Relaxed point defects in RhCu2Be3 (P4/mmm)

Each is one defect in a periodic cell, named by the atoms that it adds and removes. Nearby atoms may have rearranged, and its site needn't be the most stable one. Unless it was free, the lattice is the bulk crystal's, which may come from another functional.

One interstitial H atom (Be24Cu16HRh8), relaxed in r2SCAN with the lattice free:
49
Lattice="-5.4634 -5.4634 0 5.4634 0 -8.0809 21.8535 0 -16.1619" pbc="T T T"
Cu 21.859 -2.718 -21.532
Cu 24.612 -0.007 -21.525
Be 20.491 -4.081 -20.212
Be 23.222 -1.35 -20.212
Cu 16.396 -5.444 -18.892
Cu 19.122 -2.718 -18.892
Be 15.036 -4.081 -17.501
Be 17.759 -4.081 -17.5
Be 17.759 -1.358 -17.501
Be 20.491 -1.35 -17.478
Rh 13.651 -5.437 -16.172
Rh 16.394 -5.447 -16.172
Rh 16.394 -2.716 -16.172
Rh 19.124 -2.716 -16.172
Be 15.027 -1.35 -14.865
Be 15.036 -4.081 -14.842
Be 17.759 -1.358 -14.842
Be 12.296 -4.081 -14.612
Cu 8.195 -5.444 -13.451
Cu 10.907 -2.692 -13.444
Cu 13.685 -2.692 -13.444
Cu 16.37 -0.007 -13.444
Be 12.296 -4.081 -12.154
Be 6.832 -4.081 -12.108
Be 9.564 -4.081 -12.131
Be 12.296 -1.35 -12.131
Be 15.027 -1.35 -12.131
Cu 8.221 -2.692 -10.819
Cu 10.933 -2.719 -10.811
Cu 10.907 -0.007 -10.819
Cu 13.685 -0.007 -10.819
Be 6.832 -4.081 -9.65
Be 4.092 -4.081 -9.42
Be 6.832 -1.341 -9.42
Be 9.564 -1.35 -9.397
Rh 2.734 -5.447 -8.091
Rh 5.477 -5.437 -8.091
H 6.832 -4.081 -8.091
Rh 5.477 -2.726 -8.091
Rh 8.188 -2.726 -8.091
Be 1.369 -4.081 -6.762
Be 4.092 -4.081 -6.761
Be 4.101 -1.35 -6.785
Be 6.832 -1.341 -6.761
Cu 0.006 -5.444 -5.37
Cu 2.732 -2.719 -5.37
Be 4.101 -1.35 -4.05
Cu -2.732 -5.444 -2.731
Cu -0.02 -2.692 -2.738
